Relaxed structures from a DFT study of Ir(CH2CHCH2)2(CH2CHCH) adsorbed on Si-terminated IrSi(011) (axes b < a < c)

They can include metastable forms and reference structures, such as a clean host or a free molecule. Learned potentials proposed many of the starting structures, and made any amorphous part.

A slab (C9H14Ir49Si48), relaxed in rev-vdW-DF2 with the first 48 atoms held:
120
Lattice="13.176 0 0 -5.5698 11.9409 0 0 0 25" pbc="T T F"
Si 6.923 2.416 6
Si -0.296 2.818 6
Si 2.237 5.401 6
Si 8.194 5.803 6
Si -2.449 8.386 6
Si 3.507 8.788 6
Si 6.04 11.371 6
Si -1.179 11.774 6
Ir 0.398 0.6 6.788
Ir 4.62 2.107 6.788
Ir 8.888 3.585 6.788
Ir -0.066 5.092 6.788
Ir 4.201 6.571 6.788
Ir 8.423 8.078 6.788
Ir -0.485 9.556 6.788
Ir 3.737 11.063 6.788
Ir 6.696 0.194 7.05
Ir 10.963 1.672 7.05
Ir 2.009 3.179 7.05
Ir 6.277 4.657 7.05
Ir -2.677 6.164 7.05
Ir 1.59 7.643 7.05
Ir 5.812 9.15 7.05
Ir -3.096 10.628 7.05
Si 2.703 0.961 7.837
Si 8.66 1.364 7.837
Si 11.193 3.947 7.837
Si 3.973 4.349 7.837
Si 6.506 6.932 7.837
Si -0.713 7.334 7.837
Si 1.82 9.917 7.837
Si 7.777 10.319 7.837
Si 12.434 0.724 8.916
Si 5.215 1.126 8.916
Si 7.747 3.709 8.916
Si 0.528 4.111 8.916
Si 3.061 6.694 8.916
Si 9.018 7.096 8.916
Si -1.625 9.68 8.916
Si 4.331 10.082 8.916
Ir 10.131 0.415 9.704
Ir 1.222 1.894 9.704
Ir 5.444 3.401 9.704
Ir 9.712 4.879 9.704
Ir 0.758 6.386 9.704
Ir 5.025 7.864 9.704
Ir -3.929 9.371 9.704
Ir 0.339 10.849 9.704
Ir 7.51 1.491 9.88
Ir 11.791 2.962 9.903
Ir 2.832 4.501 9.894
Ir 7.104 5.944 9.9
Ir -1.865 7.458 9.897
Ir 2.425 8.928 9.904
Ir 3.348 0.017 9.966
Ir 6.654 10.485 9.973
Si 3.509 2.314 10.671
Si 9.486 2.637 10.707
Si -1.177 5.239 10.71
Si 4.813 5.623 10.735
Si 7.301 8.23 10.711
Si 0.141 8.597 10.691
Si 2.624 11.209 10.702
Si -4.527 11.616 10.694
Si 6.047 2.42 11.848
Si 0.021 2.004 11.883
Si 8.517 5.012 11.875
Si 1.387 5.392 11.872
Si 3.833 7.999 11.894
Si -3.353 8.338 11.894
Si -0.79 10.91 11.879
Si 5.132 11.317 11.88
Ir 2.101 3.134 12.447
Ir -3.151 10.641 12.433
Ir 6.8 0.187 12.456
Ir 10.886 1.727 12.516
Ir 6.202 4.734 12.547
Ir -2.589 6.126 12.526
Ir 1.52 7.733 12.543
Ir 5.886 9.1 12.511
Ir 4.159 1.149 12.649
Ir 8.294 2.771 12.748
Ir -0.545 4.214 12.746
Ir 7.913 7.19 12.716
Ir -1.092 8.694 12.659
Ir 3.193 10.169 12.75
Ir 7.359 11.633 12.734
Ir 3.602 5.749 12.764
Si 8.994 0.516 13.402
Si 1.797 0.948 13.377
Si 10.28 3.923 13.375
Si -0.332 6.503 13.401
Si 5.586 6.915 13.424
Si 4.263 3.524 13.532
Si 8.17 9.448 13.581
Si 0.857 9.914 13.606
C 4.739 2.096 14.637
H 5.832 2.023 14.711
C 13.073 0.044 14.906
Ir -2.59 11.711 14.976
H 6.495 11.577 15.127
H -0.111 1.112 15.177
H -1.581 9.088 15.294
C 8.37 9.702 15.445
C 0.32 10.204 15.426
C -4.591 11.203 15.631
H 2.096 2.344 15.721
C -1.168 10.03 15.679
C 4.089 1.46 15.787
H -3.988 9.076 15.833
H 0.679 11.193 15.754
H 7.442 9.384 15.964
H 0.87 9.452 16.031
C 2.726 1.578 16.183
H 4.797 1.099 16.541
H -4.599 11.486 16.699
C -1.852 10.626 16.756
H 2.468 1.336 17.217
H -2.696 10.107 17.218
H -1.311 11.291 17.436

A slab (C9H14Ir49Si48), relaxed in rev-vdW-DF2 with the first 48 atoms held:
120
Lattice="13.176 0 0 -5.5698 11.9409 0 0 0 25" pbc="T T F"
Si 6.923 2.416 6
Si -0.296 2.818 6
Si 2.237 5.401 6
Si 8.194 5.803 6
Si -2.449 8.386 6
Si 3.507 8.788 6
Si 6.04 11.371 6
Si -1.179 11.774 6
Ir 0.398 0.6 6.788
Ir 4.62 2.107 6.788
Ir 8.888 3.585 6.788
Ir -0.066 5.092 6.788
Ir 4.201 6.571 6.788
Ir 8.423 8.078 6.788
Ir -0.485 9.556 6.788
Ir 3.737 11.063 6.788
Ir 6.696 0.194 7.05
Ir 10.963 1.672 7.05
Ir 2.009 3.179 7.05
Ir 6.277 4.657 7.05
Ir -2.677 6.164 7.05
Ir 1.59 7.643 7.05
Ir 5.812 9.15 7.05
Ir -3.096 10.628 7.05
Si 2.703 0.961 7.837
Si 8.66 1.364 7.837
Si 11.193 3.947 7.837
Si 3.973 4.349 7.837
Si 6.506 6.932 7.837
Si -0.713 7.334 7.837
Si 1.82 9.917 7.837
Si 7.777 10.319 7.837
Si 12.434 0.724 8.916
Si 5.215 1.126 8.916
Si 7.747 3.709 8.916
Si 0.528 4.111 8.916
Si 3.061 6.694 8.916
Si 9.018 7.096 8.916
Si -1.625 9.68 8.916
Si 4.331 10.082 8.916
Ir 10.131 0.415 9.704
Ir 1.222 1.894 9.704
Ir 5.444 3.401 9.704
Ir 9.712 4.879 9.704
Ir 0.758 6.386 9.704
Ir 5.025 7.864 9.704
Ir -3.929 9.371 9.704
Ir 0.339 10.849 9.704
Ir 7.513 1.496 9.892
Ir 2.828 4.478 9.893
Ir 7.114 5.96 9.914
Ir -1.859 7.484 9.887
Ir 2.424 8.934 9.907
Ir 6.631 10.456 9.911
Ir -2.259 11.924 9.882
Ir -1.355 2.999 9.989
Si 3.51 2.26 10.694
Si 9.508 2.643 10.719
Si -1.197 5.3 10.67
Si 4.815 5.623 10.728
Si 0.13 8.613 10.71
Si 2.625 11.223 10.699
Si -4.572 11.613 10.684
Si 7.319 8.228 10.755
Si -0.82 11.005 11.849
Si 0.085 1.935 11.884
Si 6.089 2.43 11.876
Si 8.568 5.046 11.944
Si 1.413 5.352 11.879
Si 3.867 8.019 11.877
Si -3.305 8.39 11.899
Si 5.14 11.378 11.892
Ir -3.153 10.731 12.41
Ir 6.806 0.2 12.485
Ir 2.127 3.123 12.487
Ir -2.551 6.165 12.485
Ir 1.538 7.705 12.549
Ir 5.904 9.145 12.516
Ir 10.92 1.737 12.559
Ir 6.249 4.769 12.565
Ir 4.15 1.235 12.716
Ir 8.319 2.779 12.707
Ir -0.565 4.082 12.691
Ir -1.046 8.788 12.741
Ir 3.244 10.199 12.708
Ir 3.648 5.786 12.779
Ir 7.975 7.282 12.826
Ir 7.385 11.693 12.761
Si -0.369 6.501 13.287
Si 4.343 3.52 13.385
Si 5.627 6.967 13.415
Si 0.933 9.94 13.394
Si 9.003 0.558 13.604
Si 1.873 0.847 13.605
Si 10.291 3.921 13.588
Si 8.253 9.584 13.643
C -0.144 3.859 14.817
H 0.853 3.402 14.911
Ir 12.047 1.01 15.063
C 7.598 10.564 15.09
H -0.06 4.851 15.309
C 9.038 0.509 15.515
C 1.705 0.564 15.489
C 10.606 3.808 15.456
C -1.222 3.075 15.553
H 6.763 10.042 15.577
C -5.128 11.734 15.828
H 2.7 11.724 15.834
H -2.959 11.932 15.777
H 8.742 1.502 15.888
H 10.696 4.821 15.891
C 10.385 0.099 16.019
H 9.79 3.293 15.982
H 4.988 10.958 15.95
H 1.735 1.508 16.058
H -0.91 3.048 16.619
H -5.277 11.626 16.913
C 11.129 0.844 16.985
H 10.692 1.766 17.376
H 11.759 0.314 17.706

A slab (C9H14Ir49Si48), relaxed in rev-vdW-DF2 with the first 48 atoms held:
120
Lattice="13.176 0 0 -5.5698 11.9409 0 0 0 25" pbc="T T F"
Si 6.923 2.416 6
Si -0.296 2.818 6
Si 2.237 5.401 6
Si 8.194 5.803 6
Si -2.449 8.386 6
Si 3.507 8.788 6
Si 6.04 11.371 6
Si -1.179 11.774 6
Ir 0.398 0.6 6.788
Ir 4.62 2.107 6.788
Ir 8.888 3.585 6.788
Ir -0.066 5.092 6.788
Ir 4.201 6.571 6.788
Ir 8.423 8.078 6.788
Ir -0.485 9.556 6.788
Ir 3.737 11.063 6.788
Ir 6.696 0.194 7.05
Ir 10.963 1.672 7.05
Ir 2.009 3.179 7.05
Ir 6.277 4.657 7.05
Ir -2.677 6.164 7.05
Ir 1.59 7.643 7.05
Ir 5.812 9.15 7.05
Ir -3.096 10.628 7.05
Si 2.703 0.961 7.837
Si 8.66 1.364 7.837
Si 11.193 3.947 7.837
Si 3.973 4.349 7.837
Si 6.506 6.932 7.837
Si -0.713 7.334 7.837
Si 1.82 9.917 7.837
Si 7.777 10.319 7.837
Si 12.434 0.724 8.916
Si 5.215 1.126 8.916
Si 7.747 3.709 8.916
Si 0.528 4.111 8.916
Si 3.061 6.694 8.916
Si 9.018 7.096 8.916
Si -1.625 9.68 8.916
Si 4.331 10.082 8.916
Ir 10.131 0.415 9.704
Ir 1.222 1.894 9.704
Ir 5.444 3.401 9.704
Ir 9.712 4.879 9.704
Ir 0.758 6.386 9.704
Ir 5.025 7.864 9.704
Ir -3.929 9.371 9.704
Ir 0.339 10.849 9.704
Ir 7.504 1.481 9.89
Ir -1.363 2.978 9.896
Ir 7.117 5.954 9.898
Ir -1.856 7.462 9.909
Ir 2.422 8.937 9.905
Ir 6.646 10.469 9.942
Ir -2.248 11.931 9.888
Ir 2.825 4.482 9.98
Si 9.514 2.655 10.641
Si 3.473 2.281 10.72
Si 4.833 5.638 10.718
Si 7.332 8.222 10.739
Si 0.126 8.608 10.72
Si 2.62 11.209 10.732
Si -4.525 11.608 10.655
Si -1.18 5.242 10.758
Si 6.082 2.426 11.844
Si 0.159 2.091 11.853
Si 8.606 5.051 11.927
Si 1.417 5.393 11.906
Si 3.859 8.054 11.884
Si -3.307 8.396 11.938
Si -0.814 11.012 11.866
Si 5.137 11.373 11.875
Ir 10.978 1.746 12.44
Ir 6.813 0.21 12.521
Ir 6.278 4.769 12.529
Ir 5.926 9.163 12.503
Ir -3.158 10.729 12.459
Ir 8.322 2.755 12.603
Ir -2.553 6.173 12.575
Ir 1.554 7.745 12.559
Ir 4.157 1.269 12.684
Ir 7.392 11.763 12.661
Ir 2.09 3.209 12.787
Ir -0.55 4.219 12.819
Ir 3.673 5.798 12.759
Ir 7.968 7.263 12.799
Ir -1.045 8.784 12.762
Ir 3.271 10.254 12.786
Si 4.418 3.549 13.389
Si -0.336 6.533 13.404
Si 5.632 6.976 13.403
Si 0.932 9.955 13.408
Si 1.854 0.844 13.506
Si 9.058 0.648 13.6
Si 10.262 3.884 13.574
Si 8.126 9.603 13.623
C 1.878 2.215 14.77
Ir 12.143 1.347 14.861
H 5.763 10.692 15.234
H 2.846 2.218 15.293
H -0.382 3.973 15.328
C 9.961 3.535 15.424
C 9.254 1.027 15.467
C 7.876 10.152 15.458
C 6.707 11.103 15.613
H 8.898 3.731 15.658
H 8.263 1.371 15.829
C 10.321 2.082 15.778
C 0.791 2.2 15.756
H -4.362 10.591 15.837
H 9.465 0.085 16.002
C -0.305 3.072 15.951
H 10.554 4.238 16.029
H 7.651 9.262 16.078
C 12.198 0.135 16.647
H 1.104 1.64 16.647
H 10.524 2.055 16.861
H -0.726 3.16 16.956
H 11.258 0.258 17.192
H -0.096 0.27 17.282

A slab (C9H14Ir49Si48), relaxed in rev-vdW-DF2 with the first 48 atoms held:
120
Lattice="13.176 0 0 -5.5698 11.9409 0 0 0 25" pbc="T T F"
Si 6.923 2.416 6
Si -0.296 2.818 6
Si 2.237 5.401 6
Si 8.194 5.803 6
Si -2.449 8.386 6
Si 3.507 8.788 6
Si 6.04 11.371 6
Si -1.179 11.774 6
Ir 0.398 0.6 6.788
Ir 4.62 2.107 6.788
Ir 8.888 3.585 6.788
Ir -0.066 5.092 6.788
Ir 4.201 6.571 6.788
Ir 8.423 8.078 6.788
Ir -0.485 9.556 6.788
Ir 3.737 11.063 6.788
Ir 6.696 0.194 7.05
Ir 10.963 1.672 7.05
Ir 2.009 3.179 7.05
Ir 6.277 4.657 7.05
Ir -2.677 6.164 7.05
Ir 1.59 7.643 7.05
Ir 5.812 9.15 7.05
Ir -3.096 10.628 7.05
Si 2.703 0.961 7.837
Si 8.66 1.364 7.837
Si 11.193 3.947 7.837
Si 3.973 4.349 7.837
Si 6.506 6.932 7.837
Si -0.713 7.334 7.837
Si 1.82 9.917 7.837
Si 7.777 10.319 7.837
Si 12.434 0.724 8.916
Si 5.215 1.126 8.916
Si 7.747 3.709 8.916
Si 0.528 4.111 8.916
Si 3.061 6.694 8.916
Si 9.018 7.096 8.916
Si -1.625 9.68 8.916
Si 4.331 10.082 8.916
Ir 10.131 0.415 9.704
Ir 1.222 1.894 9.704
Ir 5.444 3.401 9.704
Ir 9.712 4.879 9.704
Ir 0.758 6.386 9.704
Ir 5.025 7.864 9.704
Ir -3.929 9.371 9.704
Ir 0.339 10.849 9.704
Ir 7.522 1.518 9.868
Ir -1.381 2.968 9.945
Ir 2.832 4.489 9.884
Ir 7.11 5.949 9.911
Ir -1.855 7.471 9.909
Ir 2.42 8.928 9.914
Ir 6.651 10.485 9.919
Ir -2.268 11.917 9.906
Si 2.624 11.238 10.625
Si 3.512 2.265 10.684
Si -1.184 5.262 10.723
Si 4.826 5.607 10.734
Si 7.321 8.235 10.696
Si 0.113 8.619 10.745
Si 9.51 2.629 10.756
Si -4.559 11.609 10.777
Si 5.196 11.387 11.805
Si 0.078 2.007 11.945
Si 6.089 2.473 11.862
Si 8.564 5.073 11.889
Si 1.407 5.428 11.872
Si 3.889 7.959 11.862
Si -3.247 8.412 11.89
Si -0.828 10.996 11.909
Ir 6.786 0.214 12.35
Ir 2.135 3.212 12.458
Ir 1.544 7.748 12.54
Ir 5.878 9.176 12.473
Ir 10.923 1.715 12.638
Ir 6.254 4.787 12.588
Ir -2.556 6.194 12.572
Ir 3.224 10.128 12.587
Ir -3.152 10.77 12.56
Ir 4.152 1.268 12.714
Ir -0.529 4.245 12.741
Ir 7.931 7.256 12.744
Ir 8.32 2.804 12.781
Ir 3.649 5.79 12.759
Ir -1.012 8.817 12.808
Ir 7.389 11.713 12.985
Si 4.358 3.548 13.411
Si 10.317 3.949 13.397
Si -0.301 6.538 13.425
Si 8.192 9.498 13.407
Si 8.77 0.575 13.563
Si 1.909 1.023 13.574
Si 5.621 6.983 13.579
Si 0.999 10.03 13.587
Ir 5.021 11.298 14.358
C 0.045 0.167 15.209
C 1.18 1.17 15.315
H 0.805 2.201 15.422
C 8.897 0.111 15.526
H 11.623 1.567 15.549
C 5.527 7.349 15.51
C 1.413 10.261 15.504
H 2.019 9.352 15.642
H 7.978 11.132 15.592
C 11.852 0.497 15.665
H 3.685 8.463 15.652
C 4.771 8.56 15.761
H 5.01 6.463 15.908
H 6.568 7.396 15.861
C 2.135 11.478 15.93
H 1.874 0.952 16.144
H 9.162 1.014 16.097
C 5.279 9.799 16.14
H 0.486 10.136 16.082
H 6.344 9.838 16.396
H 7.154 0.135 16.671
H 11.66 0.189 16.707
H 4.628 10.405 16.772
